Relaxed surfaces of HfTi3Ge4Sb4 (Pmma)

Miller indices refer to the conventional cell with roughly a = 5.3 Å, b = 5.3 Å, c = 16.6 Å. A slab's termination, or an adsorbate's site, needn't be the most stable one. Unless it was free, the lattice is the bulk crystal's, which may come from another functional.

A (001) slab (8 Ge, 2 Hf, 8 Sb and 6 Ti atoms), relaxed in r2SCAN:
24
Lattice="5.2729 0 0 0 5.2757 0 0 0 29.8081" pbc="T T F"
Sb 2.636 1.319 7.605
Sb 0 3.957 7.607
Hf 0 1.319 8.64
Ti 2.636 3.957 8.718
Ge 1.325 2.645 10.811
Ge 3.947 2.645 10.811
Ge 1.325 5.268 10.811
Ge 3.947 5.268 10.811
Ti 2.636 1.319 12.81
Ti 0 3.957 12.809
Sb 0 1.319 13.944
Sb 2.636 3.957 13.953
Sb 2.636 1.319 15.855
Sb 0 3.957 15.864
Ti 0 1.319 16.999
Ti 2.636 3.957 16.998
Ge 1.325 0.008 18.997
Ge 3.947 0.008 18.997
Ge 1.325 2.63 18.997
Ge 3.947 2.63 18.997
Ti 2.636 1.319 21.09
Hf 0 3.957 21.168
Sb 0 1.319 22.201
Sb 2.636 3.957 22.204

A (001) slab with F added as an adsorbate (1 F, 16 Ge, 4 Hf, 16 Sb and 12 Ti atoms), relaxed in r2SCAN with the first 24 atoms held:
49
Lattice="5.2729 5.2757 0 -5.2729 5.2757 0 0 0 29.8081" pbc="T T F"
Sb 0 3.957 6.357
Sb -2.636 6.595 6.355
Sb 2.636 6.595 6.355
Sb 0 9.233 6.357
Hf 0 1.319 7.39
Hf 0 6.595 7.39
Ti -2.636 3.957 7.468
Ti 2.636 3.957 7.468
Ge -1.325 2.645 9.561
Ge 1.325 2.645 9.561
Ge -3.947 5.268 9.561
Ge -1.325 5.268 9.561
Ge 1.325 5.268 9.561
Ge 3.947 5.268 9.561
Ge -1.325 7.921 9.561
Ge 1.325 7.921 9.561
Ti 0 3.957 11.559
Ti -2.636 6.595 11.56
Ti 2.636 6.595 11.56
Ti 0 9.233 11.559
Sb 0 1.319 12.694
Sb -2.636 3.957 12.703
Sb 2.636 3.957 12.703
Sb 0 6.595 12.694
Sb 0 3.956 14.62
Sb -2.638 6.595 14.61
Sb 2.638 6.595 14.61
Sb 0 9.233 14.62
Ti 0 6.595 15.74
Ti 0 1.319 15.751
Ti -2.636 3.957 15.765
Ti 2.636 3.957 15.765
Ge -1.317 2.625 17.766
Ge 1.317 2.625 17.766
Ge -3.956 5.289 17.766
Ge -1.321 5.293 17.761
Ge 1.321 5.293 17.761
Ge 3.956 5.289 17.766
Ge -1.321 7.896 17.761
Ge 1.321 7.896 17.761
Hf 0 4.029 19.928
Ti -2.595 6.595 19.855
Ti 2.595 6.595 19.855
Hf 0 9.16 19.928
Sb 0 1.319 20.87
Sb -2.636 3.957 20.982
Sb 2.636 3.957 20.982
Sb 0 6.595 21.242
F 0 1.319 22.813

A (001) slab with F added as an adsorbate (1 F, 16 Ge, 4 Hf, 16 Sb and 12 Ti atoms), relaxed in r2SCAN with the first 24 atoms held:
49
Lattice="5.2729 5.2757 0 -5.2729 5.2757 0 0 0 29.8081" pbc="T T F"
Sb 0 3.957 6.357
Sb -2.636 6.595 6.355
Sb 2.636 6.595 6.355
Sb 0 9.233 6.357
Hf 0 1.319 7.39
Hf 0 6.595 7.39
Ti -2.636 3.957 7.468
Ti 2.636 3.957 7.468
Ge -1.325 2.645 9.561
Ge 1.325 2.645 9.561
Ge -3.947 5.268 9.561
Ge -1.325 5.268 9.561
Ge 1.325 5.268 9.561
Ge 3.947 5.268 9.561
Ge -1.325 7.921 9.561
Ge 1.325 7.921 9.561
Ti 0 3.957 11.559
Ti -2.636 6.595 11.56
Ti 2.636 6.595 11.56
Ti 0 9.233 11.559
Sb 0 1.319 12.694
Sb -2.636 3.957 12.703
Sb 2.636 3.957 12.703
Sb 0 6.595 12.694
Sb -0.002 3.954 14.615
Sb -2.637 6.594 14.607
Sb 2.631 6.589 14.629
Sb -0.004 9.228 14.618
Ti 0.014 1.317 15.744
Ti -2.639 3.973 15.746
Ti 2.632 3.934 15.758
Ti -0.022 6.59 15.756
Ge -1.326 2.629 17.739
Ge 1.314 5.271 17.713
Ge 3.969 5.28 17.73
Ge -1.317 7.913 17.745
Ge 1.324 7.926 17.728
Ge 1.319 2.621 17.777
Ge -3.936 5.295 17.797
Ge -1.335 5.277 17.777
Ti 2.615 6.568 19.7
Hf -0.101 3.858 19.967
Ti -2.664 6.568 20.044
Hf 0.061 9.291 19.954
Sb 2.62 4.012 20.696
Sb 0.064 6.577 20.701
Sb -0.19 1.313 21.31
Sb -2.642 3.776 21.315
F -2.699 6.53 21.916

A (001) slab with F added as an adsorbate (1 F, 16 Ge, 4 Hf, 16 Sb and 12 Ti atoms), relaxed in r2SCAN with the first 24 atoms held:
49
Lattice="5.2729 5.2757 0 -5.2729 5.2757 0 0 0 29.8081" pbc="T T F"
Sb 0 3.957 6.357
Sb -2.636 6.595 6.355
Sb 2.636 6.595 6.355
Sb 0 9.233 6.357
Hf 0 1.319 7.39
Hf 0 6.595 7.39
Ti -2.636 3.957 7.468
Ti 2.636 3.957 7.468
Ge -1.325 2.645 9.561
Ge 1.325 2.645 9.561
Ge -3.947 5.268 9.561
Ge -1.325 5.268 9.561
Ge 1.325 5.268 9.561
Ge 3.947 5.268 9.561
Ge -1.325 7.921 9.561
Ge 1.325 7.921 9.561
Ti 0 3.957 11.559
Ti -2.636 6.595 11.56
Ti 2.636 6.595 11.56
Ti 0 9.233 11.559
Sb 0 1.319 12.694
Sb -2.636 3.957 12.703
Sb 2.636 3.957 12.703
Sb 0 6.595 12.694
Sb 0 3.958 14.641
Sb -2.637 6.593 14.61
Sb 2.639 6.597 14.608
Sb 0.003 9.236 14.614
Ti 2.662 3.96 15.745
Ti 0.004 6.621 15.744
Ti -0.002 1.296 15.755
Ti -2.66 3.954 15.756
Ge -1.329 2.626 17.686
Ge 1.354 2.634 17.709
Ge -1.321 5.311 17.707
Ge 1.345 5.303 17.73
Ge -3.945 5.285 17.755
Ge 3.953 5.27 17.795
Ge -1.314 7.917 17.815
Ge 1.313 7.911 17.796
Hf 0.024 3.981 19.771
Ti 2.582 6.539 19.882
Ti -2.606 6.625 19.85
Hf -0.117 9.117 20.288
Sb -0.006 1.352 20.631
Sb -2.604 3.951 20.629
Sb 2.428 3.971 21.285
Sb 0.016 6.389 21.281
F 0.053 9.284 22.231

A (001) slab (16 Ge, 4 Hf, 16 Sb and 12 Ti atoms), relaxed in r2SCAN with the first 24 atoms held:
48
Lattice="5.2729 5.2757 0 -5.2729 5.2757 0 0 0 29.8081" pbc="T T F"
Sb 0 3.957 6.357
Sb -2.636 6.595 6.355
Sb 2.636 6.595 6.355
Sb 0 9.233 6.357
Hf 0 1.319 7.39
Hf 0 6.595 7.39
Ti -2.636 3.957 7.468
Ti 2.636 3.957 7.468
Ge -1.325 2.645 9.561
Ge 1.325 2.645 9.561
Ge -3.947 5.268 9.561
Ge -1.325 5.268 9.561
Ge 1.325 5.268 9.561
Ge 3.947 5.268 9.561
Ge -1.325 7.921 9.561
Ge 1.325 7.921 9.561
Ti 0 3.957 11.559
Ti -2.636 6.595 11.56
Ti 2.636 6.595 11.56
Ti 0 9.233 11.559
Sb 0 1.319 12.694
Sb -2.636 3.957 12.703
Sb 2.636 3.957 12.703
Sb 0 6.595 12.694
Sb 0.001 3.958 14.622
Sb -2.636 6.595 14.613
Sb 2.634 6.591 14.612
Sb -0.001 9.231 14.622
Ti 0 1.317 15.75
Ti -2.637 3.956 15.75
Ti 2.635 3.953 15.759
Ti -0.003 6.593 15.758
Ge 1.319 5.276 17.748
Ge -1.328 7.903 17.746
Ge -1.333 2.622 17.757
Ge 1.318 2.622 17.754
Ge -3.95 5.28 17.761
Ge -1.333 5.275 17.754
Ge 3.946 5.281 17.753
Ge 1.324 7.904 17.754
Hf -0.047 3.913 19.934
Ti -2.663 6.567 19.853
Ti 2.645 6.604 19.853
Hf 0.028 9.257 19.934
Sb 2.627 3.948 20.832
Sb -0.009 6.585 20.843
Sb -0.009 1.309 21.107
Sb -2.646 3.947 21.119
